Relaxed surfaces of Y2RuIr (Fm-3m)

Miller indices refer to the conventional cell with roughly a = 6.8 Å. A slab's termination, or an adsorbate's site, needn't be the most stable one. Unless it was free, the lattice is the bulk crystal's, which may come from another functional.

A (110) slab (6 Ir, 6 Ru and 12 Y atoms), relaxed in r2SCAN:
24
Lattice="4.8103 0 0 0 6.8027 0 0 0 27.3256" pbc="T T F"
Y 2.405 1.706 7.626
Y 2.405 5.096 7.626
Ru 0 0 7.819
Ir 0 3.401 7.848
Ir 2.405 0 10.028
Ru 2.405 3.401 10.023
Y 0 1.697 10.071
Y 0 5.105 10.071
Ru 0 0 12.48
Y 2.405 1.702 12.455
Ir 0 3.401 12.484
Y 2.405 5.1 12.455
Ir 2.405 0 14.842
Ru 2.405 3.401 14.846
Y 0 1.699 14.871
Y 0 5.104 14.871
Ru 0 0 17.303
Y 2.405 1.704 17.254
Ir 0 3.401 17.298
Y 2.405 5.099 17.254
Ir 2.405 0 19.478
Ru 2.405 3.401 19.507
Y 0 1.695 19.699
Y 0 5.108 19.699

A (111) slab (8 Ir, 8 Ru and 16 Y atoms), relaxed in r2SCAN:
32
Lattice="4.8103 0 0 0 8.3316 0 0 0 31.0102" pbc="T T F"
Ru 0 0.14 8.122
Y 0 2.733 8.587
Y 2.405 6.954 8.622
Ir 2.405 1.366 9.628
Ir 0 5.554 9.646
Y 2.405 4.156 10.573
Y 0 8.322 10.695
Ru 0 2.794 11.514
Ru 2.405 6.911 11.577
Y 0 5.539 12.548
Y 2.405 1.399 12.554
Ir 2.405 4.156 13.517
Ir 0 0.001 13.591
Y 0 2.779 14.525
Y 2.405 6.937 14.516
Ru 2.405 1.39 15.517
Ru 0 5.553 15.493
Y 0 0.006 16.494
Y 2.405 4.164 16.486
Ir 2.405 6.942 17.42
Ir 0 2.787 17.493
Y 2.405 1.404 18.462
Y 0 5.544 18.456
Ru 0 0.032 19.433
Ru 2.405 4.149 19.497
Y 2.405 6.952 20.316
Y 0 2.787 20.437
Ir 2.405 1.389 21.364
Ir 0 5.577 21.383
Y 2.405 4.21 22.423
Y 0 8.321 22.389
Ru 2.405 6.803 22.889

A (331) slab (14 Ir, 14 Ru and 28 Y atoms), relaxed in r2SCAN:
56
Lattice="9.6205 0 0 2.4051 10.4837 0 0 0 26.2246" pbc="T T F"
Ru 2.403 9.721 7.88
Y 4.986 9.04 8.109
Y 9.441 9.036 8.101
Ir 2.405 7.345 8.637
Y 4.749 5.562 8.744
Y 9.68 5.562 8.741
Ir 7.214 7.259 8.686
Ru 2.405 3.904 9.319
Ru 7.195 3.865 9.347
Y 4.807 2.14 9.485
Y 9.619 2.135 9.46
Ir 7.194 0.545 10.039
Ir 2.422 0.561 10.045
Y 2.406 9.401 10.528
Y 7.213 9.399 10.504
Ru 4.814 7.723 10.739
Ru 9.616 7.722 10.734
Y 7.214 6.029 11.144
Y 2.406 6.044 11.151
Ir 4.809 4.38 11.48
Ir 9.621 4.388 11.47
Y 2.398 2.766 11.916
Y 7.222 2.756 11.92
Ru 4.808 1.144 12.304
Ru 9.621 1.162 12.316
Y 4.807 9.964 12.776
Y 9.623 9.961 12.777
Ir 2.405 8.272 13.142
Ir 7.215 8.282 13.082
Y 4.813 6.59 13.449
Y 9.618 6.592 13.448
Ru 2.407 4.925 13.92
Ru 7.215 4.907 13.908
Y 4.818 3.304 14.309
Y 9.614 3.313 14.304
Ir 2.407 1.69 14.745
Ir 7.215 1.681 14.754
Y 4.81 0.026 15.073
Y 9.622 0.041 15.08
Ru 4.807 8.831 15.485
Ru 9.625 8.831 15.491
Y 2.407 7.154 15.721
Y 7.215 7.152 15.697
Ir 4.794 5.509 16.179
Ir 9.642 5.525 16.185
Y 2.409 3.929 16.74
Y 7.217 3.935 16.765
Ru 4.811 2.166 16.906
Ru 9.641 2.204 16.877
Y 2.466 0.507 17.481
Y 7.156 0.508 17.484
Ir 2.406 9.294 17.539
Ir 7.215 9.208 17.588
Y 4.635 7.513 18.116
Y 9.8 7.517 18.124
Ru 7.218 6.832 18.345

A (100) slab (10 Ir, 10 Ru and 20 Y atoms), relaxed in r2SCAN with the first 16 atoms held:
40
Lattice="4.8103 0 0 0 9.6205 0 0 0 30.6061" pbc="T T F"
Y 2.405 0 12.752
Y 0 2.405 12.752
Y 2.405 4.81 12.752
Y 0 7.215 12.752
Ru 0 0 14.453
Ir 2.405 2.405 14.453
Ru 0 4.81 14.453
Ir 2.405 7.215 14.453
Y 2.405 0 16.153
Y 0 2.405 16.153
Y 2.405 4.81 16.153
Y 0 7.215 16.153
Ir 0 0 17.854
Ru 2.405 2.405 17.854
Ir 0 4.81 17.854
Ru 2.405 7.215 17.854
Ru 0 2.42 6.797
Ir 2.405 2.628 7.595
Ru 0 4.521 7.715
Ir 2.405 7.065 8.047
Y 2.405 0.032 9.13
Y 0 7.211 9.339
Y 2.405 4.772 9.398
Y 0 2.369 9.49
Ru 2.405 7.254 11.038
Ir 0 9.578 10.995
Ru 2.405 2.357 11.096
Ir 0 4.834 11.087
Y 2.405 0 19.538
Y 0 2.405 19.536
Y 2.405 4.81 19.536
Y 0 7.215 19.538
Ru 0 0 21.409
Ir 2.405 2.404 21.371
Ru 0 4.809 21.402
Ir 2.405 7.215 21.374
Y 2.405 0 22.91
Y 0 2.407 22.907
Y 2.405 4.809 22.908
Y 0 7.213 22.912

A (211) slab (8 Ir, 8 Ru and 16 Y atoms), relaxed in r2SCAN:
32
Lattice="4.8103 0 0 0 11.7827 0 0 0 25.0202" pbc="T T F"
Y 2.405 2.859 7.69
Y 2.405 8.764 7.672
Ir 2.405 5.848 7.988
Ru 2.405 11.764 7.994
Ir 0 2.05 9.045
Y 0 5.003 8.978
Ru 0 7.963 9.004
Y 0 10.91 8.966
Ru 2.405 3.924 10.372
Ir 2.405 9.838 10.382
Y 2.405 0.983 10.493
Y 2.405 6.891 10.49
Y 0 2.971 11.781
Ir 0 5.876 11.795
Y 0 8.876 11.765
Ru 0 11.765 11.818
Ir 2.405 1.979 13.226
Y 2.405 4.884 13.239
Ru 2.405 7.872 13.202
Y 2.405 10.762 13.255
Y 0 0.964 14.53
Y 0 6.872 14.527
Ru 0 3.931 14.648
Ir 0 9.8 14.638
Y 2.405 2.852 16.043
Ir 2.405 5.805 15.975
Ru 2.405 11.675 16.016
Y 2.405 8.728 16.054
Ir 0 2.007 17.032
Ru 0 7.874 17.026
Y 0 4.996 17.33
Y 0 10.874 17.349

A (111) slab (16 Ir, 16 Ru and 32 Y atoms), relaxed in r2SCAN with the first 24 atoms held:
64
Lattice="9.6205 0 0 -4.8103 8.3316 0 0 0 30.0283" pbc="T T F"
Y 2.405 1.389 12.559
Y 7.215 1.389 12.559
Y 0 5.554 12.559
Y 4.81 5.554 12.559
Ir 0 0 13.541
Ir 4.81 0 13.541
Ir -2.405 4.166 13.541
Ir 2.405 4.166 13.541
Y 0 2.777 14.523
Y 4.81 2.777 14.523
Y -2.405 6.943 14.523
Y 2.405 6.943 14.523
Ru 2.405 1.389 15.505
Ru 7.215 1.389 15.505
Ru 0 5.554 15.505
Ru 4.81 5.554 15.505
Y 0 0 16.487
Y 4.81 0 16.487
Y -2.405 4.166 16.487
Y 2.405 4.166 16.487
Ir 0 2.777 17.469
Ir 4.81 2.777 17.469
Ir -2.405 6.943 17.469
Ir 2.405 6.943 17.469
Y -0.606 7.961 7.266
Ru 6.783 0.148 7.504
Y 3.052 5.311 7.594
Y 5.918 2.931 7.89
Y 0.151 2.567 8.523
Ru 3.47 2.693 8.822
Ir -0.266 5.531 8.896
Ru -2.536 6.462 9.099
Ru 1.731 6.917 9.274
Ir 2.28 0.614 9.391
Ir 5.058 5.034 9.501
Ir 7.473 1.367 9.626
Y 4.65 8.008 10.422
Y 4.763 0.251 10.574
Y -2.168 4.058 10.665
Y 2.251 4.225 10.655
Ru 4.798 2.987 11.361
Ru 0.024 2.618 11.523
Ru -2.45 6.959 11.532
Ru 2.328 6.951 11.632
Y 7.218 1.388 18.45
Y 4.812 5.554 18.45
Y 2.408 1.388 18.45
Y 0.002 5.554 18.45
Ru 4.815 0.001 19.488
Ru -2.401 4.165 19.49
Ru 2.409 4.166 19.487
Ru -4.805 8.33 19.489
Y 0.007 2.776 20.4
Y 4.816 2.777 20.399
Y -2.399 6.942 20.4
Y 2.409 6.943 20.4
Ir 2.414 1.388 21.318
Ir 7.224 1.387 21.319
Ir 0.007 5.555 21.315
Ir 4.818 5.554 21.318
Y 4.817 0.001 22.311
Y -2.395 4.165 22.309
Y 2.41 4.166 22.308
Y -4.801 8.33 22.311
